Relaxed point defects in Hf2CGa (P63/mmc)

Each is one defect in a periodic cell, named by the atoms that it adds and removes. Nearby atoms may have rearranged, and its site needn't be the most stable one. Unless it was free, the lattice is the bulk crystal's, which may come from another functional.

One interstitial He atom (C14Ga14HeHf28), relaxed in r2SCAN with the lattice free:
57
Lattice="6.5626 5.6834 0 1.6406 -8.5251 0 0 0 -13.9853" pbc="T T T"
Hf 1.645 -4.724 -12.758
Hf 4.925 -4.729 -12.771
Hf 3.286 -1.9 -12.771
Hf 6.555 -1.896 -12.771
Hf 4.93 0.938 -12.758
Hf 6.55 3.787 -12.758
Hf 1.641 0.947 -12.748
Ga 3.379 -3.82 -10.495
Ga 6.541 -3.689 -10.495
Ga 1.64 -1.556 -10.495
Ga 4.846 -1.016 -10.495
Ga 7.677 -0.642 -10.495
He 1.641 0.947 -10.496
Ga 6.563 1.894 -10.495
Ga 3.809 2.198 -10.495
Hf 1.645 -4.725 -8.231
Hf 4.925 -4.729 -8.218
Hf 3.286 -1.9 -8.218
Hf 6.555 -1.896 -8.218
Hf 1.641 0.947 -8.241
Hf 4.93 0.938 -8.231
Hf 6.55 3.787 -8.231
C 3.28 -5.7 -6.992
C 1.638 -2.838 -6.971
C 4.922 -2.842 -6.963
C 0.015 0.007 -6.992
C 3.268 0.009 -6.992
C 6.567 0.001 -6.971
C 4.92 2.837 -6.971
Hf 1.642 -6.63 -5.739
Hf 3.281 -3.795 -5.733
Hf 6.568 -3.786 -5.733
Hf 1.64 -0.947 -5.739
Hf 4.917 -0.944 -5.733
Hf 3.281 1.893 -5.739
Hf 6.563 1.894 -5.739
Ga 1.64 -4.751 -3.502
Ga 4.931 -4.745 -3.502
Ga 3.269 -1.898 -3.502
Ga 6.566 -1.882 -3.502
Ga 1.641 0.947 -3.502
Ga 4.91 0.955 -3.502
Ga 6.575 3.796 -3.502
Hf 1.642 -6.63 -1.265
Hf 3.281 -3.795 -1.271
Hf 6.568 -3.786 -1.271
Hf 1.64 -0.947 -1.265
Hf 4.917 -0.943 -1.271
Hf 3.281 1.893 -1.265
Hf 6.563 1.894 -1.265
C 3.28 -5.7 -0.012
C 1.638 -2.838 -0.033
C 4.922 -2.842 -0.041
C 0.015 0.007 -0.012
C 3.268 0.009 -0.012
C 6.567 0.001 -0.033
C 4.92 2.837 -0.033
